Relaxed surfaces of NbZr2C3 (P-3m1)

Miller indices refer to the conventional cell with roughly a = 3.3 Å, c = 8.0 Å. A slab's termination, or an adsorbate's site, needn't be the most stable one. Unless it was free, the lattice is the bulk crystal's, which may come from another functional.

A (01-12) slab (15 C, 5 Nb and 10 Zr atoms), relaxed in r2SCAN:
30
Lattice="3.2709 0 0 0 9.8276 0 0 0 24.3482" pbc="T T F"
C 0 3.272 7.515
Zr 1.635 1.609 7.629
Zr 1.635 4.94 7.585
C 0 6.66 7.551
C 0 9.76 7.614
Nb 1.635 8.211 7.762
C 1.635 4.912 9.807
C 1.635 8.247 9.807
Nb 0 0.043 9.928
C 1.635 1.579 9.856
Zr 0 3.244 9.885
Zr 0 6.541 9.896
C 0 0.049 12.143
Nb 1.635 1.633 12.174
C 0 3.217 12.205
Zr 1.635 4.875 12.186
C 0 6.547 12.174
Zr 1.635 8.219 12.162
Nb 0 3.223 14.42
Zr 0 0.022 14.463
C 1.635 1.687 14.492
C 1.635 4.846 14.541
Zr 0 6.552 14.452
C 1.635 8.182 14.541
Nb 1.635 4.882 16.587
Zr 1.635 1.657 16.719
C 0 3.334 16.734
C 0 6.433 16.798
Zr 1.635 8.154 16.763
C 0 9.822 16.833
